Relaxed structures from a DFT study of an O vacancy holding one H in amorphous In-Ga-Zn oxide (In:Ga:Zn = 3:2:1)

They can include metastable forms and reference structures, such as a clean host or a free molecule. Learned potentials proposed many of the starting structures, and made any amorphous part.

A periodic cell (Ga24HIn36O101Zn12, charge -1), relaxed in HSE06:
174
Lattice="12.9798 0 0 0 12.9798 0 0 0 12.9798" pbc="T T T"
O 2.374 3.341 0.022
O 1.818 6.67 0.133
O 3.598 11.226 0.125
O 4.521 4.966 0.299
Ga 10.041 1.093 0.528
In 8.095 3.293 0.548
In 8.215 7.573 0.466
O 0.475 9.212 0.539
In 10.925 5.025 0.674
O 8.2 1.119 0.784
In 4.556 2.934 0.794
O 4.245 8.574 0.851
Ga 0.939 3.772 1.096
O 8.904 5.433 1.068
Zn 4.037 12.975 1.122
O 10.195 2.842 1.229
O 12.021 6.796 1.165
O 11.133 12.783 1.178
In 9.869 10.847 1.291
In 0.214 0.386 1.503
Ga 5.712 5.782 1.531
Zn 2.831 7.463 1.593
Ga 4.589 10.162 1.663
O 9.362 8.68 1.801
O 0.819 11.403 1.804
O 0.117 2.366 1.968
O 6.729 4.124 2.037
O 2.416 0.467 2.129
O 5.348 11.838 2.063
O 5.439 1.489 2.152
In 7.078 0.16 2.307
O 1.496 4.893 2.497
O 4.229 6.294 2.613
In 0.03 9.482 2.603
O 8.381 11.55 2.573
O 6.9 6.777 2.666
O 3.866 3.414 2.759
O 11.47 4.755 2.851
O 3.177 10.389 2.948
O 11.158 10.468 2.851
In 12.974 6.274 3.014
O 1.495 7.877 2.967
In 11.403 2.719 3.141
In 8.196 5.189 3.232
O 5.772 9.532 3.163
Ga 3.152 4.978 3.357
Ga 1.778 11.867 3.425
Ga 10.033 8.134 3.477
In 3.28 1.627 3.616
Zn 6.126 2.81 3.569
O 0.145 0.094 3.768
O 10.445 0.921 3.804
O 11.872 7.993 3.815
In 5.561 7.63 3.979
In 7.575 10.252 3.977
O 7.497 1.312 4.151
O 9.519 6.46 4.204
In 4.622 11.348 4.187
In 11.326 11.993 4.191
O 0.873 10.453 4.339
O 9.319 3.629 4.387
In 2.43 9.054 4.617
O 3.042 12.703 4.606
O 9.058 9.104 4.72
Ga 9.155 1.767 4.761
Zn 10.898 5.136 4.832
O 6.483 11.813 4.828
O 6.66 4.323 4.863
O 3.782 7.514 4.897
O 4.855 1.878 5.024
O 1.865 2.174 5.177
O 12.206 2.72 5.233
O 3.114 4.785 5.198
O 12.885 5.623 5.152
Ga 0.292 1.152 5.348
Zn 12.621 7.564 5.678
O 6.484 8.353 5.709
O 3.889 10.238 5.775
In 6.413 0.546 6.011
In 1.127 4.077 5.988
Zn 8.373 7.823 6.108
O 10.952 11.423 6.127
In 5.067 3.718 6.172
O 1.423 8.068 6.219
Zn 3.182 1.161 6.415
In 8.302 4.115 6.376
O 9.472 1.848 6.583
In 3.309 6.581 6.621
O 10.467 4.697 6.787
O 6.753 2.401 6.93
O 7.942 6.1 6.918
O 11.109 7.767 6.866
In 12.569 12.363 7.241
O 4.636 12.954 7.239
Ga 4.285 11.144 7.308
O 7.827 12.535 7.294
In 11.268 2.777 7.432
Ga 5.733 8.648 7.352
O 3.81 2.757 7.504
H 2.044 0.794 7.624
O 2.016 5.335 7.626
O 5.055 5.332 7.582
O 8.587 9.266 7.636
Zn 1.422 9.374 7.588
In 10.653 9.789 7.568
O 0.385 2.953 7.72
Ga 10.849 6.217 7.832
O 4.011 8.132 7.85
Ga 9.479 0.244 7.933
O 5.914 10.425 7.858
O 12.73 10.358 8.072
Ga 7.779 10.913 8.239
O 11.269 0.773 8.275
Ga 6.713 5.863 8.337
O 2.774 10.669 8.28
O 7.929 4.005 8.526
Ga 7.226 2.298 8.719
O 6.532 7.7 8.713
O 9.709 11.488 8.706
Zn 4.297 1.105 8.937
Ga 1.122 1.691 8.858
In 3.154 4.098 8.934
O 12.188 5.722 8.965
Zn 0.969 6.38 9.014
O 9.662 6.633 9.209
O 8.667 1.273 9.313
O 1.446 8.224 9.262
O 0.723 12.814 9.285
O 10.738 3.364 9.538
In 8.286 8.275 9.635
Ga 2.152 11.706 9.647
O 2.721 2.089 9.748
O 10.714 9.026 9.702
O 5.894 1.714 9.768
In 3.444 8.522 9.818
O 7.774 10.295 10.075
In 9.091 4.841 10.182
O 7.175 5.745 10.214
In 12.793 9.542 10.16
O 1.495 4.965 10.338
O 3.654 12.518 10.279
Ga 9.773 2.094 10.508
O 0.234 2.139 10.563
In 12.453 4.253 10.641
O 4.179 4.376 10.627
Zn 10.033 10.825 10.59
Ga 10.729 7.291 10.789
O 1.665 10.418 10.877
In 12.365 0.183 10.974
O 4.714 9.678 10.963
O 11.886 11.191 11.119
O 4.14 7.124 11.221
O 12.453 7.759 11.277
O 8.804 3.281 11.529
O 10.738 5.489 11.466
Ga 4.532 11.429 11.482
Zn 5.957 1.225 11.619
In 5.874 4.982 11.55
O 9.104 7.826 11.566
O 10.592 1.015 11.7
In 2.231 1.702 11.72
Ga 7.39 10.735 11.849
In 2.853 5.402 11.905
O 6.186 12.163 11.854
Ga 5.23 8.256 12.281
O 0.979 0.111 12.447
O 9.126 11.06 12.376
O 6.277 3.05 12.451
O 4.124 1.226 12.559
O 12.685 4.253 12.81
O 6.788 9.249 12.762
O 6.382 6.657 12.928
Ga 0.198 7.499 12.931
In 1.517 10.905 12.89

A periodic cell (Ga24HIn36O101Zn12, charge +1), relaxed in r2SCAN:
174
Lattice="12.9798 0 0 0 12.9798 0 0 0 12.9798" pbc="T T T"
O 2.411 3.373 0.035
O 3.672 11.26 0.135
O 1.836 6.668 0.174
O 4.537 4.987 0.319
In 8.197 7.544 0.49
O 0.547 9.249 0.53
In 8.124 3.308 0.602
Ga 10.101 1.131 0.657
In 10.938 5.111 0.721
In 4.58 2.95 0.812
O 4.267 8.591 0.832
O 8.259 1.132 0.897
Zn 4.143 0.033 1.114
Ga 0.999 3.839 1.122
O 8.913 5.491 1.101
O 12.036 6.907 1.22
O 10.23 2.927 1.265
In 9.724 10.632 1.264
O 11.247 12.915 1.431
In 0.387 0.507 1.52
Ga 5.718 5.81 1.536
Zn 2.862 7.499 1.591
Ga 4.641 10.169 1.651
O 2.503 0.791 1.862
O 9.277 8.635 1.896
O 0.902 11.466 1.874
O 0.151 2.475 2.035
O 6.755 4.167 2.065
O 5.417 11.851 2.051
O 5.456 1.502 2.194
In 7.13 0.175 2.419
O 1.541 4.916 2.564
O 4.258 6.366 2.628
O 6.933 6.83 2.627
In 0.06 9.454 2.585
O 11.169 10.379 2.709
O 3.994 3.513 2.819
O 8.588 11.624 2.768
O 11.408 4.881 2.925
O 3.193 10.355 2.949
O 1.536 7.881 2.984
In 0.025 6.298 3.056
In 11.434 2.843 3.178
O 5.826 9.573 3.159
In 8.22 5.26 3.252
Ga 3.203 5.05 3.402
In 3.291 1.688 3.527
Zn 6.098 2.902 3.571
Ga 10.075 8.198 3.562
Ga 1.684 11.788 3.561
In 11.114 12.207 3.628
O 0.147 0.11 3.792
O 10.394 1.127 3.831
O 11.906 8.014 3.882
In 5.608 7.66 3.973
In 7.596 10.26 4.109
In 4.634 11.376 4.145
O 7.473 1.411 4.208
O 9.462 6.563 4.343
O 0.835 10.371 4.426
O 9.294 3.748 4.473
O 3.015 12.737 4.466
In 2.487 9.025 4.618
Ga 9.106 1.902 4.828
O 9.175 9.209 4.828
O 6.49 11.902 4.798
O 6.597 4.4 4.899
Zn 10.878 5.242 4.908
O 3.861 7.514 4.949
O 4.83 1.879 5.037
O 1.903 2.163 5.201
O 3.135 4.807 5.243
O 12.887 5.636 5.198
O 12.246 2.746 5.287
Ga 0.313 1.163 5.356
H 12.105 10.735 5.384
Zn 12.671 7.565 5.719
O 6.566 8.499 5.668
O 11.333 11.25 5.713
O 3.881 10.302 5.758
In 6.405 0.603 6.029
In 1.145 4.086 6.007
Zn 8.426 7.818 6.095
In 5.02 3.751 6.197
O 1.47 8.057 6.245
Zn 3.295 1.214 6.262
In 8.244 4.212 6.418
O 9.463 1.885 6.644
In 3.281 6.612 6.664
O 10.441 4.75 6.837
O 11.137 7.77 6.876
O 6.72 2.455 6.969
O 7.849 6.176 6.972
O 4.499 0.017 7.248
Ga 5.76 8.705 7.315
Ga 4.27 11.161 7.315
In 12.66 12.423 7.273
O 7.811 12.596 7.317
O 3.711 2.719 7.499
In 11.259 2.835 7.461
Zn 1.444 9.402 7.579
In 10.678 9.74 7.589
O 0.401 2.929 7.741
O 1.988 5.343 7.654
O 4.985 5.31 7.705
O 8.587 9.258 7.655
O 4.018 8.218 7.803
O 5.928 10.488 7.843
Ga 10.869 6.248 7.884
Ga 9.471 0.326 7.963
O 12.739 10.403 8.031
Ga 7.803 10.937 8.202
O 11.3 0.79 8.262
O 2.758 10.709 8.291
Ga 6.647 5.919 8.404
O 9.789 11.504 8.534
O 7.928 4.04 8.573
O 6.457 7.771 8.748
Ga 7.243 2.328 8.753
In 3.188 4.136 8.947
Zn 4.285 1.148 8.962
O 12.204 5.741 9.006
Ga 0.966 1.884 9.091
Zn 0.984 6.411 9.052
O 9.667 6.676 9.242
O 0.83 12.96 9.192
O 1.46 8.258 9.258
O 8.684 1.29 9.384
O 10.759 3.372 9.592
In 8.242 8.274 9.668
O 10.759 9.047 9.703
Ga 2.18 11.768 9.667
O 5.887 1.751 9.772
O 2.67 2.095 9.755
In 3.484 8.555 9.798
O 7.895 10.373 10.064
In 9.099 4.867 10.204
O 7.191 5.838 10.248
In 12.833 9.558 10.173
O 3.684 12.573 10.295
O 1.504 4.976 10.355
Zn 10.011 10.827 10.526
Ga 9.794 2.111 10.601
O 0.162 2.197 10.74
O 4.198 4.319 10.672
In 12.436 4.35 10.73
Ga 10.732 7.349 10.822
O 4.764 9.713 10.947
O 1.664 10.491 10.886
In 12.361 0.199 11.024
O 11.849 11.234 11.028
O 4.151 7.136 11.198
O 12.478 7.773 11.295
O 10.725 5.55 11.515
Ga 4.58 11.468 11.476
Zn 6.027 1.258 11.618
O 8.818 3.32 11.574
In 5.9 4.978 11.564
O 9.122 7.92 11.606
O 10.597 1.017 11.813
In 2.322 1.682 11.786
Ga 7.407 10.772 11.836
O 6.234 12.21 11.827
In 2.875 5.417 11.917
Ga 5.253 8.273 12.263
O 1.012 0.093 12.432
O 9.143 11.121 12.375
O 4.226 1.246 12.53
O 6.32 3.061 12.48
O 6.809 9.292 12.766
O 12.728 4.382 12.876
O 6.37 6.682 12.91
Ga 0.233 7.52 12.947
In 1.601 10.938 12.936

A periodic cell (Ga24HIn36O101Zn12, charge +1), relaxed in HSE06:
174
Lattice="12.9798 0 0 0 12.9798 0 0 0 12.9798" pbc="T T T"
O 2.407 3.382 0.023
O 1.842 6.691 0.148
O 3.662 11.27 0.15
O 4.539 4.98 0.323
In 8.209 7.517 0.447
O 0.547 9.263 0.549
Ga 10.13 1.162 0.648
In 8.13 3.313 0.588
In 10.943 5.107 0.72
In 4.584 2.953 0.817
O 4.266 8.609 0.849
O 8.29 1.148 0.892
Zn 4.144 0.044 1.123
Ga 1.001 3.857 1.113
O 8.921 5.495 1.097
O 12.051 6.884 1.214
O 10.232 2.953 1.259
In 9.662 10.584 1.274
O 11.312 0.03 1.442
In 0.435 0.541 1.521
Ga 5.719 5.801 1.551
Zn 2.855 7.494 1.596
Ga 4.617 10.181 1.682
O 2.525 0.827 1.874
O 9.287 8.589 1.868
O 0.912 11.495 1.871
O 0.173 2.498 2.038
O 6.775 4.161 2.065
O 5.397 11.857 2.09
O 5.482 1.515 2.169
In 7.128 0.188 2.37
O 1.547 4.945 2.541
O 4.247 6.358 2.628
In 0.035 9.466 2.585
O 6.909 6.801 2.675
O 11.162 10.438 2.658
O 8.495 11.591 2.708
O 3.988 3.503 2.819
O 11.423 4.867 2.925
O 1.513 7.895 2.983
O 3.181 10.362 2.974
In 0.021 6.302 3.053
In 11.452 2.834 3.164
In 8.22 5.249 3.247
O 5.802 9.569 3.181
Ga 3.199 5.041 3.401
In 3.282 1.699 3.55
Zn 6.109 2.884 3.575
Ga 10.041 8.157 3.553
Ga 1.691 11.784 3.562
In 11.193 12.244 3.595
O 0.185 0.134 3.796
O 10.406 1.131 3.824
O 11.879 8.023 3.859
In 5.585 7.661 3.985
In 7.566 10.276 4.096
O 7.481 1.359 4.201
In 4.618 11.373 4.175
O 9.465 6.531 4.331
O 0.817 10.373 4.404
O 9.274 3.74 4.476
O 3.016 12.742 4.46
In 2.461 9.025 4.623
Ga 9.105 1.891 4.813
O 9.115 9.182 4.779
O 6.598 4.36 4.917
Zn 10.885 5.218 4.903
O 3.833 7.518 4.943
O 6.457 11.851 4.876
O 4.834 1.871 5.038
O 1.913 2.175 5.217
O 3.126 4.807 5.241
O 12.898 5.643 5.188
O 12.255 2.749 5.278
Ga 0.328 1.176 5.368
H 12.115 10.758 5.361
Zn 12.662 7.573 5.704
O 6.524 8.453 5.696
O 11.352 11.287 5.674
O 3.833 10.311 5.772
In 6.411 0.591 6.029
In 1.146 4.097 6.009
Zn 8.391 7.82 6.097
In 5.034 3.738 6.209
Zn 3.309 1.218 6.275
O 1.459 8.073 6.253
In 8.251 4.2 6.416
O 9.457 1.887 6.627
In 3.289 6.609 6.658
O 10.464 4.745 6.839
O 11.144 7.774 6.887
O 6.715 2.427 6.975
O 7.857 6.153 6.974
O 4.495 0.006 7.26
Ga 5.757 8.688 7.347
Ga 4.266 11.153 7.324
In 12.66 12.421 7.268
O 7.81 12.594 7.325
In 11.256 2.825 7.446
O 3.727 2.727 7.511
O 8.597 9.262 7.646
Zn 1.446 9.401 7.605
In 10.686 9.731 7.617
O 0.397 2.933 7.735
O 2.002 5.349 7.657
O 4.998 5.309 7.688
O 4.025 8.184 7.833
O 5.922 10.473 7.849
Ga 9.473 0.32 7.95
Ga 10.873 6.246 7.884
O 12.73 10.41 8.029
O 11.296 0.789 8.211
Ga 7.803 10.934 8.193
O 2.766 10.705 8.319
Ga 6.654 5.91 8.401
O 9.792 11.497 8.518
O 7.962 4.009 8.553
Ga 7.26 2.311 8.746
O 6.49 7.758 8.761
In 3.187 4.136 8.946
Zn 4.296 1.147 8.969
O 12.194 5.784 9.041
Ga 0.959 1.885 9.087
Zn 0.99 6.412 9.06
O 9.662 6.665 9.237
O 0.83 12.967 9.191
O 1.463 8.269 9.29
O 8.705 1.283 9.379
O 10.773 3.37 9.585
In 8.271 8.285 9.651
O 10.758 9.045 9.704
Ga 2.173 11.774 9.677
O 5.906 1.741 9.77
O 2.664 2.101 9.751
In 3.484 8.54 9.813
O 7.9 10.372 10.052
In 9.101 4.855 10.191
O 7.179 5.773 10.236
In 12.822 9.573 10.188
O 3.673 12.576 10.313
O 1.501 4.976 10.36
Zn 10.008 10.841 10.524
Ga 9.808 2.113 10.592
O 0.16 2.197 10.73
O 4.191 4.353 10.659
In 12.436 4.352 10.729
Ga 10.742 7.328 10.809
O 1.627 10.526 10.907
O 4.728 9.715 10.964
O 11.843 11.26 11.004
In 12.385 0.207 11.053
O 4.155 7.143 11.216
O 12.459 7.809 11.318
O 10.724 5.539 11.509
Ga 4.567 11.468 11.488
Zn 6.022 1.263 11.617
O 8.829 3.317 11.565
In 5.889 4.977 11.573
O 9.122 7.895 11.579
O 10.614 1.026 11.806
In 2.336 1.7 11.776
Ga 7.402 10.76 11.821
O 6.227 12.191 11.836
In 2.874 5.421 11.917
Ga 5.244 8.278 12.281
O 1.036 0.121 12.437
O 9.132 11.092 12.384
O 4.226 1.264 12.535
O 6.325 3.073 12.484
O 6.821 9.264 12.73
O 12.721 4.375 12.869
O 6.37 6.67 12.93
In 1.6 10.947 12.95
Ga 0.235 7.538 12.955

A periodic cell (Ga24HIn36O101Zn12, charge +1), relaxed in r2SCAN:
174
Lattice="12.9798 0 0 0 12.9798 0 0 0 12.9798" pbc="T T T"
O 2.402 3.318 0.087
O 1.836 6.631 0.191
O 3.641 11.221 0.162
O 4.533 4.979 0.338
In 8.215 7.582 0.528
O 0.523 9.197 0.488
Ga 10.038 1.085 0.63
In 8.115 3.299 0.609
In 10.937 5.08 0.745
In 4.598 2.943 0.83
O 8.197 1.115 0.885
O 4.253 8.566 0.87
O 8.914 5.457 1.126
Zn 4.112 12.967 1.138
Ga 0.976 3.783 1.159
O 12.044 6.882 1.238
O 10.22 2.859 1.285
In 9.829 10.784 1.324
O 11.123 12.776 1.33
In 0.205 0.385 1.539
Ga 5.729 5.795 1.556
Zn 2.862 7.451 1.608
Ga 4.623 10.146 1.683
O 9.346 8.685 1.885
O 0.817 11.358 1.862
O 0.159 2.374 2.039
O 2.428 0.435 2.12
O 6.736 4.137 2.086
O 5.387 11.821 2.095
O 5.408 1.464 2.237
In 7.109 0.144 2.434
In 0.019 9.414 2.524
O 1.529 4.893 2.58
O 4.261 6.324 2.653
O 6.951 6.81 2.653
O 3.931 3.459 2.808
O 8.512 11.582 2.773
O 11.454 4.815 2.92
O 11.18 10.397 2.853
O 1.544 7.914 2.997
O 3.151 10.394 2.992
In 0.03 6.281 3.075
In 11.431 2.774 3.191
O 5.77 9.536 3.208
In 8.236 5.228 3.267
Ga 3.197 5.007 3.42
Ga 1.834 11.922 3.381
In 3.344 1.634 3.567
Zn 6.133 2.866 3.605
Ga 10.089 8.198 3.555
O 0.137 0.039 3.819
O 10.409 1.016 3.829
O 11.932 8.009 3.887
In 5.633 7.606 4.015
In 11.131 12.064 4.046
In 7.585 10.218 4.113
O 7.487 1.382 4.216
In 4.654 11.348 4.206
O 9.512 6.532 4.307
O 0.914 10.427 4.409
O 9.323 3.694 4.457
In 2.55 8.983 4.628
O 3.062 12.71 4.616
Ga 9.139 1.843 4.824
O 9.175 9.178 4.835
O 6.509 11.87 4.838
O 6.626 4.375 4.915
Zn 10.896 5.202 4.901
O 3.877 7.449 4.974
O 4.868 1.872 5.064
H 0.256 10.603 5.101
O 1.919 2.141 5.204
O 12.901 5.622 5.21
O 12.255 2.706 5.288
O 3.147 4.771 5.26
Ga 0.342 1.128 5.369
Zn 12.66 7.544 5.75
O 6.582 8.473 5.69
O 3.916 10.231 5.793
In 1.153 4.056 6.013
O 11.234 11.318 5.999
In 6.433 0.574 6.063
Zn 8.455 7.817 6.137
In 5.04 3.722 6.225
O 1.464 8.089 6.226
Zn 3.309 1.167 6.283
In 8.274 4.169 6.428
O 9.477 1.863 6.646
In 3.318 6.566 6.704
O 10.453 4.726 6.834
O 11.127 7.765 6.894
O 6.73 2.432 6.994
O 7.885 6.148 6.965
Ga 5.777 8.686 7.338
Ga 4.288 11.135 7.338
In 12.62 12.392 7.296
O 7.834 12.568 7.34
O 4.535 12.968 7.283
O 3.718 2.685 7.516
In 11.266 2.816 7.474
Zn 1.472 9.361 7.63
In 10.69 9.8 7.551
O 1.997 5.317 7.67
O 5.008 5.287 7.714
O 8.606 9.269 7.675
O 0.409 2.909 7.753
O 4.035 8.184 7.831
Ga 10.866 6.233 7.889
O 5.939 10.463 7.872
Ga 9.486 0.296 7.995
O 12.782 10.367 8.105
O 11.306 0.793 8.321
O 2.773 10.694 8.3
Ga 7.812 10.929 8.261
Ga 6.687 5.885 8.407
O 7.915 4.038 8.586
O 6.493 7.737 8.746
O 9.768 11.506 8.665
Ga 7.227 2.323 8.784
Zn 4.287 1.11 8.988
In 3.173 4.088 8.968
O 12.208 5.695 8.993
Ga 0.949 1.844 9.098
Zn 0.978 6.375 9.073
O 0.817 12.928 9.226
O 9.672 6.649 9.257
O 1.493 8.206 9.284
O 8.673 1.292 9.384
O 10.751 3.37 9.601
In 8.271 8.277 9.672
O 10.743 9.034 9.726
Ga 2.176 11.738 9.674
O 5.879 1.729 9.81
O 2.659 2.054 9.765
In 3.508 8.495 9.832
O 7.84 10.335 10.108
In 9.093 4.858 10.236
In 12.825 9.527 10.184
O 7.187 5.816 10.269
O 3.672 12.544 10.334
O 1.494 4.937 10.378
Ga 9.788 2.101 10.595
Zn 10.027 10.809 10.588
O 4.18 4.272 10.698
In 12.423 4.325 10.743
O 0.16 2.17 10.755
Ga 10.726 7.334 10.835
O 1.673 10.451 10.886
In 12.344 0.168 11.034
O 4.756 9.67 10.989
O 11.88 11.189 11.117
O 4.187 7.08 11.237
O 12.491 7.709 11.272
O 10.731 5.529 11.538
Ga 4.566 11.426 11.506
O 8.816 3.301 11.59
In 5.874 4.991 11.573
O 9.114 7.883 11.622
Zn 6.008 1.225 11.658
O 10.576 0.996 11.796
In 2.286 1.664 11.792
In 2.862 5.368 11.943
Ga 7.411 10.753 11.887
O 6.211 12.182 11.879
Ga 5.262 8.247 12.308
O 9.146 11.095 12.409
O 0.985 0.083 12.489
O 6.304 3.046 12.488
O 4.176 1.217 12.598
O 6.794 9.283 12.826
O 12.723 4.342 12.902
O 6.394 6.669 12.949
Ga 0.227 7.462 12.933
In 1.562 10.91 12.917

A periodic cell (Ga24HIn36O101Zn12, charge +1), relaxed in HSE06:
174
Lattice="12.9798 0 0 0 12.9798 0 0 0 12.9798" pbc="T T T"
O 2.387 3.328 0.079
O 1.845 6.671 0.156
O 3.627 11.229 0.176
O 4.533 4.978 0.342
In 8.232 7.582 0.49
O 0.505 9.218 0.51
Ga 10.043 1.106 0.612
In 8.116 3.312 0.591
In 10.941 5.077 0.744
In 4.605 2.951 0.833
O 8.203 1.134 0.866
O 4.256 8.584 0.886
O 8.923 5.462 1.119
Zn 4.096 12.976 1.15
Ga 0.961 3.781 1.158
O 12.058 6.86 1.226
O 10.212 2.866 1.286
In 9.823 10.8 1.323
O 11.136 12.803 1.295
In 0.207 0.387 1.554
Ga 5.731 5.79 1.572
Zn 2.858 7.449 1.612
Ga 4.597 10.16 1.711
O 9.363 8.679 1.847
O 0.824 11.371 1.872
O 0.149 2.37 2.037
O 2.429 0.446 2.146
O 6.751 4.132 2.087
O 5.365 11.829 2.125
O 5.417 1.476 2.223
In 7.096 0.16 2.383
In 0.006 9.433 2.538
O 1.529 4.912 2.554
O 4.248 6.314 2.654
O 6.927 6.782 2.704
O 8.44 11.57 2.699
O 3.909 3.445 2.797
O 11.179 10.45 2.842
O 11.481 4.8 2.907
O 1.529 7.931 2.998
O 3.145 10.4 3.019
In 0.029 6.288 3.065
In 11.428 2.767 3.186
O 5.755 9.536 3.223
In 8.241 5.22 3.256
Ga 3.188 4.996 3.415
Ga 1.842 11.929 3.392
Ga 10.064 8.171 3.527
In 3.342 1.639 3.584
Zn 6.152 2.848 3.611
O 0.155 0.05 3.831
O 10.429 1 3.843
O 11.911 8.018 3.858
In 5.612 7.614 4.028
In 7.569 10.239 4.067
In 11.192 12.07 4.081
O 7.494 1.339 4.203
In 4.644 11.344 4.233
O 9.528 6.508 4.27
O 9.328 3.682 4.429
O 0.904 10.433 4.411
In 2.532 8.981 4.643
O 3.069 12.716 4.622
Ga 9.137 1.837 4.803
O 9.115 9.153 4.776
O 6.649 4.323 4.939
Zn 10.909 5.192 4.885
O 6.492 11.829 4.888
O 3.853 7.447 4.972
O 4.872 1.868 5.064
H 0.259 10.603 5.112
O 1.926 2.151 5.217
O 12.916 5.627 5.195
O 12.261 2.707 5.283
O 3.143 4.764 5.254
Ga 0.354 1.141 5.384
Zn 12.655 7.552 5.731
O 6.544 8.424 5.719
O 3.887 10.235 5.805
In 1.163 4.069 6.015
O 11.274 11.289 6.002
In 6.439 0.559 6.058
Zn 8.425 7.828 6.133
In 5.066 3.699 6.244
O 1.447 8.113 6.233
Zn 3.323 1.171 6.294
In 8.299 4.152 6.424
O 9.452 1.905 6.625
In 3.363 6.543 6.703
O 10.478 4.727 6.825
O 11.136 7.77 6.899
O 6.713 2.394 7.008
O 7.917 6.127 6.957
Ga 4.287 11.128 7.349
In 12.627 12.385 7.303
O 7.846 12.566 7.332
O 4.537 12.958 7.29
In 11.268 2.815 7.448
Ga 5.782 8.673 7.369
O 3.732 2.69 7.535
In 10.707 9.797 7.57
O 2.023 5.323 7.674
O 5.039 5.293 7.678
O 8.622 9.282 7.659
Zn 1.478 9.353 7.664
O 0.41 2.913 7.75
Ga 10.871 6.235 7.884
O 4.05 8.152 7.86
O 5.939 10.454 7.878
Ga 9.483 0.298 7.988
O 12.783 10.37 8.13
O 11.293 0.802 8.246
Ga 7.818 10.929 8.247
O 2.774 10.703 8.316
Ga 6.715 5.876 8.393
O 7.935 4.017 8.565
O 9.773 11.509 8.651
Ga 7.233 2.314 8.783
O 6.54 7.724 8.752
Zn 4.296 1.106 8.997
In 3.15 4.072 8.978
O 12.204 5.732 9.015
Ga 0.933 1.841 9.101
Zn 0.988 6.376 9.077
O 9.67 6.639 9.25
O 0.806 12.932 9.235
O 1.512 8.208 9.324
O 8.685 1.294 9.377
O 10.763 3.372 9.588
In 8.309 8.297 9.652
O 10.736 9.036 9.72
Ga 2.166 11.741 9.684
O 5.891 1.72 9.815
O 2.644 2.05 9.77
In 3.523 8.457 9.85
O 7.847 10.341 10.094
In 9.09 4.854 10.226
In 12.811 9.546 10.199
O 7.174 5.757 10.256
O 3.66 12.541 10.349
O 1.485 4.93 10.385
Ga 9.799 2.112 10.579
Zn 10.021 10.827 10.582
O 4.164 4.304 10.687
In 12.417 4.329 10.741
O 0.151 2.165 10.754
Ga 10.733 7.318 10.821
O 1.631 10.488 10.91
O 4.717 9.665 11.009
In 12.361 0.172 11.081
O 11.867 11.212 11.104
O 4.213 7.071 11.257
O 12.472 7.748 11.289
O 10.732 5.522 11.529
Ga 4.551 11.422 11.517
O 8.828 3.303 11.58
In 5.852 5.011 11.578
O 9.115 7.863 11.593
Zn 5.999 1.232 11.664
O 10.582 1.009 11.78
In 2.286 1.677 11.795
Ga 7.409 10.748 11.874
O 6.199 12.165 11.886
In 2.85 5.36 11.953
Ga 5.26 8.25 12.33
O 9.139 11.082 12.411
O 0.996 0.103 12.511
O 6.303 3.068 12.488
O 4.166 1.235 12.611
O 6.81 9.261 12.789
O 12.709 4.325 12.897
Ga 0.225 7.487 12.937
In 1.559 10.915 12.935
O 6.402 6.664 12.977
